Relaxed surfaces of InNbO4 (P2/c)

Miller indices refer to the conventional cell with roughly a = 4.8 Å, b = 5.8 Å, c = 5.1 Å, beta = 91.1°. A slab's termination, or an adsorbate's site, needn't be the most stable one. Unless it was free, the lattice is the bulk crystal's, which may come from another functional.

A (010) slab (4 In, 4 Nb and 16 O atoms), relaxed in RPBE:
24
Lattice="4.9322 0 0 -0.0999 5.2357 0 0 0 25.1855" pbc="T T F"
O 1.24 2.939 7.365
O 3.542 4.914 7.365
In -0.025 1.309 7.956
Nb 2.391 3.927 8.47
O 1.387 0.248 9.043
O 3.496 2.369 9.043
O 1.35 2.898 10.225
O 3.432 4.956 10.225
Nb 2.441 1.309 10.714
In -0.075 3.927 11.479
O 1.187 0.517 11.887
O 3.696 2.101 11.887
O 1.137 3.135 13.298
O 3.646 4.719 13.298
In -0.025 1.309 13.707
Nb 2.391 3.927 14.472
O 1.4 0.28 14.96
O 3.482 2.338 14.96
O 1.337 2.866 16.143
O 3.446 4.987 16.143
Nb 2.441 1.309 16.715
In -0.075 3.927 17.23
O 1.29 0.321 17.821
O 3.592 2.297 17.821

A (010) slab with OH added as an adsorbate (1 H, 8 In, 8 Nb and 33 O atoms, net moment 1 μB), relaxed in RPBE with the first 24 atoms held:
50
Lattice="4.8324 5.2357 0 -5.0321 5.2357 0 0 0 25.1855" pbc="T T F"
O 1.24 2.939 6.115
O -1.39 4.914 6.115
O 3.542 4.914 6.115
O 1.14 8.175 6.115
In -0.025 1.309 6.706
In -0.125 6.545 6.706
Nb -2.541 3.927 7.22
Nb 2.391 3.927 7.22
O -1.437 2.369 7.793
O -3.645 5.484 7.793
O 1.287 5.484 7.793
O -1.536 7.605 7.793
O 1.35 2.898 8.975
O -1.5 4.956 8.975
O 3.432 4.956 8.975
O 1.25 8.134 8.975
Nb -2.591 6.545 9.464
Nb 2.341 6.545 9.464
In -0.075 3.927 10.229
In -0.175 9.163 10.229
O -1.237 2.101 10.637
O -3.845 5.753 10.637
O 1.087 5.753 10.637
O -1.337 7.337 10.637
O 1.138 3.153 12.058
O -1.294 4.705 12.057
O 3.654 4.727 12.052
O 1.03 8.361 12.061
In -0.129 6.534 12.441
In -0.025 1.321 12.456
Nb -2.552 3.918 13.239
Nb 2.392 3.956 13.236
O -1.458 2.326 13.726
O -3.618 5.53 13.684
O 1.312 5.544 13.707
O -1.548 7.565 13.689
O 1.359 2.907 14.876
O -1.471 4.968 14.88
O 3.454 4.972 14.919
O 1.239 8.138 14.961
Nb -2.535 6.576 15.391
Nb 2.346 6.549 15.474
In -0.07 3.918 15.99
In -0.193 9.165 16.124
O -3.743 5.663 16.5
O -1.411 7.451 16.547
O -1.311 2.275 16.594
O 1.199 5.55 16.572
O -0.044 9.78 18.238
H 4.523 5.401 18.34

A (010) slab with OH added as an adsorbate (1 H, 8 In, 8 Nb and 33 O atoms, net moment 1 μB), relaxed in RPBE with the first 24 atoms held:
50
Lattice="4.8324 5.2357 0 -5.0321 5.2357 0 0 0 25.1855" pbc="T T F"
O 1.24 2.939 6.115
O -1.39 4.914 6.115
O 3.542 4.914 6.115
O 1.14 8.175 6.115
In -0.025 1.309 6.706
In -0.125 6.545 6.706
Nb -2.541 3.927 7.22
Nb 2.391 3.927 7.22
O -1.437 2.369 7.793
O -3.645 5.484 7.793
O 1.287 5.484 7.793
O -1.536 7.605 7.793
O 1.35 2.898 8.975
O -1.5 4.956 8.975
O 3.432 4.956 8.975
O 1.25 8.134 8.975
Nb -2.591 6.545 9.464
Nb 2.341 6.545 9.464
In -0.075 3.927 10.229
In -0.175 9.163 10.229
O -1.237 2.101 10.637
O -3.845 5.753 10.637
O 1.087 5.753 10.637
O -1.337 7.337 10.637
O -1.281 4.734 12.041
O 3.623 4.71 12.034
O 1.128 3.115 12.078
O 1.033 8.396 12.067
In -0.032 1.289 12.418
In -0.128 6.57 12.486
Nb -2.496 3.919 13.234
Nb 2.382 3.934 13.233
O -1.44 2.33 13.66
O 1.3 5.512 13.704
O -3.637 5.558 13.705
O -1.549 7.6 13.764
O -1.522 4.959 14.872
O 3.458 4.953 14.86
O 1.258 8.088 14.885
O 1.314 2.887 15.046
Nb -2.766 6.43 15.451
Nb 2.408 6.552 15.456
In -0.274 8.989 15.918
In -0.131 4.04 16.192
O -3.895 5.444 16.517
O -1.283 2.258 16.552
O 1.322 5.601 16.604
O -1.526 7.407 16.635
O -1.13 5.122 17.87
H -0.436 5.723 18.211
